Relaxed structures: Pnma MoGe2(101) on Pmc21 AlInN2(010) [wurtzite (10-10)]

1 cell of MoGe2(101) on 2 of AlInN2(010), with [010] along [100]; the film is strained by +0.8% and −4.7% in the plane and +1.8% along its normal. The learned potential PET-MAD placed the film on the substrate, for up to three pairs of terminations. DFT then relaxed up to 6 Å on each side of the interface, with the rest of the substrate held and the rest of the film rigid, and the same atoms of each slab alone.

The interface (16 Al, 24 Ge, 16 In, 12 Mo and 32 N atoms), relaxed in r2SCAN+rVV10:
100
Lattice="3.288 0 0 0 10.7364 0 0 0 50.4" pbc="T T F"
N 3.288 3.134 6.63
N 3.288 8.502 6.63
In 3.286 5.17 6.788
In 3.286 10.538 6.788
Al 1.645 2.661 7.413
Al 1.645 8.029 7.413
N 1.642 0.783 7.652
N 1.642 6.151 7.652
N 1.643 3.475 9.178
N 1.643 8.843 9.178
Al 1.644 5.346 9.393
Al 1.644 10.714 9.393
N 3.287 0.509 10.208
N 3.287 5.878 10.208
In 3.287 2.694 10.272
In 3.287 8.062 10.272
In 0 5.364 12.303
In 0 10.732 12.303
N 0 3.183 12.383
N 0 8.551 12.383
Al 1.644 2.673 13.246
Al 1.644 8.041 13.246
N 1.644 0.796 13.399
N 1.644 6.165 13.399
N 1.644 3.481 14.942
N 1.644 8.849 14.942
Al 1.644 5.357 15.095
Al 1.644 10.725 15.095
N 0 0.499 15.958
In 0 2.68 16.038
N 0 5.867 15.958
In 0 8.048 16.038
N 0 3.183 18.145
In 0 5.364 18.065
N 0 8.551 18.145
In 0 10.732 18.065
Al 1.644 2.673 19.008
Al 1.644 8.041 19.008
N 1.644 0.796 19.161
N 1.644 6.165 19.161
N 1.644 3.481 20.704
N 1.644 8.849 20.704
Al 1.644 5.357 20.857
Al 1.644 10.725 20.857
N 0 0.499 21.72
N 0 5.867 21.72
In 0 2.68 21.8
In 0 8.048 21.8
In 0.001 5.367 23.837
In 0.001 10.709 23.789
N 0.001 3.196 23.899
N 0.001 8.53 23.919
N 1.645 0.792 24.834
Al 1.645 2.677 24.762
Al 1.645 8.028 24.803
N 1.645 6.158 24.963
N 1.645 3.495 26.453
N 1.645 8.837 26.499
Al 1.645 10.726 26.507
Al 1.645 5.353 26.646
N 0.001 0.598 27.267
In 0.001 2.771 27.635
N 0.001 5.861 27.592
In 0.002 8.128 27.751
Ge 0.001 0.288 29.124
Ge 0.002 5.063 29.358
Mo 1.646 9.239 29.944
Mo 0.001 2.826 30.53
Ge 1.646 6.765 30.499
Ge 1.645 0.906 30.952
Ge 0.002 8.499 31.778
Mo 0.002 5.778 32.24
Ge 1.646 3.719 32.307
Ge 0.001 1.413 32.975
Mo 1.645 10.073 33.116
Ge 1.646 7.216 33.688
Ge 0.002 4.247 34.32
Mo 1.645 2.336 34.838
Ge 0.001 8.993 34.783
Mo 0.002 6.567 35.673
Ge 1.645 10.647 35.727
Ge 1.646 4.641 36.19
Ge 0.001 1.687 36.841
Mo 0.002 9.584 37.413
Ge 1.646 7.509 37.479
Ge 0.002 5.194 38.214
Mo 1.645 3.12 38.281
Ge 1.647 0.292 38.844
Ge 0.003 8.061 39.493
Ge 0.002 2.055 39.968
Mo 1.645 6.134 39.995
Mo 0.003 10.371 40.836
Ge 1.646 3.703 40.873
Ge 1.648 8.441 41.378
Ge 0.002 5.446 41.987
Mo 0.001 2.663 42.544
Ge 1.643 0.684 42.559
Mo 1.646 6.853 43.301
Ge 0.006 8.872 43.351
Ge 1.647 4.314 43.818

The strained slab of Pnma MoGe2(101) alone (24 Ge and 12 Mo atoms), relaxed in r2SCAN+rVV10:
36
Lattice="3.288 0 0 0 10.7364 0 0 0 28" pbc="T T F"
Ge 0.002 0.465 6.616
Ge 3.286 5.005 7.107
Mo 1.645 9.329 7.404
Ge 1.644 6.781 7.921
Mo 0.001 2.743 8.1
Ge 1.646 0.825 8.524
Ge 0.001 8.509 9.238
Ge 1.645 3.694 9.84
Mo 0.001 5.759 9.758
Ge 0.001 1.401 10.533
Mo 1.645 10.041 10.644
Ge 1.645 7.218 11.194
Ge 0.001 4.234 11.85
Ge 0.001 8.971 12.317
Mo 1.645 2.315 12.372
Mo 0.002 6.545 13.207
Ge 1.645 10.626 13.261
Ge 1.646 4.62 13.724
Ge 0.001 1.666 14.375
Mo 0.001 9.562 14.947
Ge 1.646 7.488 15.013
Ge 0.002 5.173 15.748
Mo 1.645 3.098 15.815
Ge 1.646 0.271 16.378
Ge 0.002 8.039 17.027
Ge 0.002 2.033 17.502
Mo 1.645 6.112 17.529
Ge 1.645 3.681 18.407
Mo 0.002 10.349 18.37
Ge 1.648 8.419 18.912
Ge 0.002 5.424 19.521
Ge 1.643 0.663 20.093
Mo 0.001 2.641 20.078
Mo 1.646 6.831 20.835
Ge 0.006 8.851 20.885
Ge 1.647 4.293 21.352

The interface (16 Al, 24 Ge, 16 In, 12 Mo and 32 N atoms), relaxed in r2SCAN+rVV10:
100
Lattice="3.288 0 0 0 10.7364 0 0 0 51.2" pbc="T T F"
N 3.288 3.134 6.84
N 3.288 8.502 6.84
In 3.286 5.17 6.999
In 3.286 10.538 6.999
Al 1.645 2.661 7.623
Al 1.645 8.029 7.623
N 1.642 0.783 7.863
N 1.642 6.151 7.863
N 1.643 3.475 9.388
N 1.643 8.843 9.388
Al 1.644 5.346 9.603
Al 1.644 10.714 9.603
N 3.287 0.509 10.419
N 3.287 5.878 10.419
In 3.287 2.694 10.483
In 3.287 8.062 10.483
In 0 5.364 12.514
In 0 10.732 12.514
N 0 3.183 12.593
N 0 8.551 12.593
Al 1.644 2.673 13.457
Al 1.644 8.041 13.457
N 1.644 0.796 13.609
N 1.644 6.165 13.609
N 1.644 3.481 15.153
N 1.644 8.849 15.153
Al 1.644 5.357 15.305
Al 1.644 10.725 15.305
N 0 0.499 16.169
In 0 2.68 16.248
N 0 5.867 16.169
In 0 8.048 16.248
In 0 5.364 18.276
In 0 10.732 18.276
N 0 3.183 18.355
N 0 8.551 18.355
Al 1.644 2.673 19.219
Al 1.644 8.041 19.219
N 1.644 0.796 19.371
N 1.644 6.165 19.371
N 1.644 3.481 20.915
N 1.644 8.849 20.915
Al 1.644 5.357 21.067
Al 1.644 10.725 21.067
N 0 0.499 21.931
N 0 5.867 21.931
In 0 2.68 22.011
In 0 8.048 22.011
In 0.001 5.326 23.995
In 0.001 0.041 24.055
N 0.001 3.139 24.125
N 0.001 8.621 24.111
Al 1.645 8.088 24.949
Al 1.645 2.652 25.03
N 1.645 6.225 24.96
N 1.645 0.775 25.231
N 1.646 3.6 26.614
Al 1.646 5.508 26.656
N 1.645 8.785 26.722
Al 1.645 10.652 26.891
N 0.002 5.835 27.509
N 0.001 0.338 27.858
In 0.001 7.95 27.858
In 0.002 3.575 27.959
Mo 0.001 0.749 29.674
Ge 1.645 2.699 30.026
Ge 0.001 8.551 30.445
Ge 1.645 5.768 30.931
Ge 1.645 10.385 31.392
Mo 0 3.813 31.649
Ge 0.001 1.324 32.431
Mo 1.645 8.036 32.437
Ge 0.001 6.101 32.876
Ge 1.645 3.091 33.584
Mo 1.645 0.296 34.131
Ge 0 8.958 34.232
Ge 1.645 6.646 34.911
Mo 0.001 4.564 35.002
Ge 0.001 1.734 35.569
Ge 1.644 9.515 36.218
Ge 1.645 3.511 36.682
Mo 0 7.591 36.737
Mo 1.646 1.085 37.572
Ge 0.001 5.166 37.626
Ge 0.001 9.896 38.089
Ge 1.644 6.942 38.74
Mo 1.645 4.1 39.298
Ge 0.001 2.027 39.398
Mo 0.001 8.37 40.14
Ge 1.645 10.47 40.097
Ge 0.001 5.511 40.764
Ge 1.646 2.582 41.461
Ge 1.646 7.295 41.823
Mo 0.001 0.637 41.905
Mo 1.646 4.856 42.734
Ge 0.004 8.973 42.735
Ge 0.003 2.908 43.38
Ge 1.649 10.487 43.926
Mo 1.646 7.848 44.31
Ge 0.002 5.965 44.4

The strained slab of Pnma MoGe2(101) alone (24 Ge and 12 Mo atoms), relaxed in r2SCAN+rVV10:
36
Lattice="3.288 0 0 0 10.7364 0 0 0 28" pbc="T T F"
Mo 0.002 0.883 6.828
Ge 1.646 2.763 6.836
Ge 0.002 8.92 7.202
Ge 1.646 5.766 7.77
Ge 1.646 10.462 8.394
Mo 0.001 3.85 8.481
Mo 1.645 8.059 9.214
Ge 0.002 1.416 9.323
Ge 0.001 6.14 9.701
Ge 1.645 3.164 10.434
Mo 1.645 0.337 10.999
Ge 0.001 8.975 11.045
Mo 0.001 4.621 11.841
Ge 1.645 6.702 11.751
Ge 0.002 1.783 12.414
Ge 1.644 9.564 13.064
Ge 1.645 3.56 13.527
Mo 0.001 7.64 13.583
Mo 1.646 1.134 14.418
Ge 0.001 5.214 14.472
Ge 0.002 9.944 14.935
Ge 1.645 6.991 15.586
Mo 1.645 4.149 16.143
Ge 0.002 2.075 16.244
Ge 1.645 10.519 16.943
Mo 0.001 8.418 16.985
Ge 0.002 5.559 17.609
Ge 1.646 2.631 18.307
Ge 1.647 7.344 18.669
Mo 0.001 0.686 18.751
Mo 1.646 4.905 19.579
Ge 0.004 9.022 19.581
Ge 0.004 2.957 20.226
Ge 1.65 10.535 20.772
Ge 0.002 6.014 21.245
Mo 1.647 7.897 21.156

The interface (16 Al, 24 Ge, 16 In, 12 Mo and 32 N atoms), relaxed in r2SCAN+rVV10:
100
Lattice="3.288 0 0 0 10.7364 0 0 0 51.2" pbc="T T F"
N 3.288 3.134 6.841
N 3.288 8.502 6.841
In 3.286 5.17 7
In 3.286 10.538 7
Al 1.645 2.661 7.624
Al 1.645 8.029 7.624
N 1.642 0.783 7.863
N 1.642 6.151 7.863
N 1.643 3.475 9.389
N 1.643 8.843 9.389
Al 1.644 5.346 9.604
Al 1.644 10.714 9.604
N 3.287 0.509 10.419
N 3.287 5.878 10.419
In 3.287 2.694 10.483
In 3.287 8.062 10.483
In 0 5.364 12.514
In 0 10.732 12.514
N 0 3.183 12.594
N 0 8.551 12.594
Al 1.644 2.673 13.457
Al 1.644 8.041 13.457
N 1.644 0.796 13.61
N 1.644 6.165 13.61
N 1.644 3.481 15.153
N 1.644 8.849 15.153
Al 1.644 5.357 15.306
Al 1.644 10.725 15.306
N 0 0.499 16.169
In 0 2.68 16.249
N 0 5.867 16.169
In 0 8.048 16.249
In 0 5.364 18.276
In 0 10.732 18.276
N 0 3.183 18.356
N 0 8.551 18.356
Al 1.644 2.673 19.219
Al 1.644 8.041 19.219
N 1.644 0.796 19.372
N 1.644 6.165 19.372
N 1.644 3.481 20.916
N 1.644 8.849 20.916
Al 1.644 5.357 21.068
Al 1.644 10.725 21.068
N 0 0.499 21.932
N 0 5.867 21.932
In 0 2.68 22.011
In 0 8.048 22.011
In 0.001 10.719 24.025
In 0.001 5.355 24.054
N 0.001 8.522 24.076
N 0.001 3.192 24.153
Al 1.645 7.998 24.919
Al 1.645 2.69 25.041
N 1.645 0.813 25.085
N 1.645 6.124 25.194
N 1.645 8.861 26.534
Al 1.645 10.72 26.745
N 1.645 3.448 26.809
Al 1.645 5.344 26.932
N 0.001 0.446 27.632
In 0.001 8.107 27.657
N 0.001 5.932 27.811
In 0.001 2.638 27.995
Ge 0.001 10.082 29.269
Mo 0.002 6.316 29.859
Ge 1.646 4.412 30.227
Ge 0.001 2.14 30.825
Mo 1.646 0.173 30.99
Ge 1.646 7.94 31.301
Ge 0.002 5.033 32.103
Ge 0.002 9.676 32.514
Mo 1.646 3.064 32.601
Mo 0.002 7.307 33.421
Ge 1.646 0.607 33.527
Ge 1.646 5.392 33.973
Ge 0.002 2.381 34.624
Ge 1.646 8.229 35.248
Mo 0.002 10.304 35.183
Ge 0.002 5.914 35.983
Mo 1.645 3.84 36.05
Ge 1.646 0.998 36.622
Ge 0.001 8.779 37.272
Ge 0.001 2.775 37.735
Mo 1.645 6.855 37.79
Mo 0.002 0.349 38.626
Ge 1.645 4.429 38.68
Ge 1.646 9.152 39.151
Ge 3.288 6.199 39.8
Mo 0.001 3.36 40.334
Ge 1.646 1.268 40.453
Mo 1.645 7.619 41.23
Ge 0.001 9.69 41.163
Ge 1.645 4.853 41.76
Ge 0.004 1.814 42.456
Mo 1.647 10.642 42.884
Ge 3.287 6.622 43.092
Mo 0.002 4.059 43.573
Ge 1.643 8.413 43.943
Ge 1.65 2.161 44.35

The strained slab of Pnma MoGe2(101) alone (24 Ge and 12 Mo atoms), relaxed in r2SCAN+rVV10:
36
Lattice="3.288 0 0 0 10.7364 0 0 0 28" pbc="T T F"
Ge 0.004 8.908 6.6
Ge 1.649 4.324 7.144
Mo 0.004 6.344 7.169
Ge 0.004 1.831 7.896
Mo 1.648 10.561 7.889
Ge 1.648 7.782 8.444
Ge 0.004 4.777 9.118
Mo 1.648 2.855 9.622
Ge 0.004 9.53 9.57
Mo 0.004 7.111 10.442
Ge 1.648 0.444 10.485
Ge 1.648 5.193 10.976
Ge 0.004 2.195 11.639
Mo 0.004 10.121 12.186
Ge 1.648 8.046 12.252
Ge 0.004 5.731 12.986
Mo 1.648 3.656 13.053
Ge 1.648 0.815 13.625
Ge 0.003 8.596 14.275
Ge 0.003 2.592 14.738
Mo 1.647 6.671 14.793
Mo 0.004 0.166 15.629
Ge 1.648 4.246 15.683
Ge 1.649 8.969 16.154
Ge 0.002 6.016 16.803
Mo 0.003 3.177 17.337
Ge 1.648 1.085 17.456
Mo 1.647 7.436 18.233
Ge 0.004 9.507 18.166
Ge 1.648 4.669 18.763
Ge 0.006 1.631 19.459
Mo 1.649 10.459 19.887
Ge 0.001 6.439 20.095
Mo 0.004 3.876 20.576
Ge 1.645 8.23 20.946
Ge 1.652 1.978 21.353
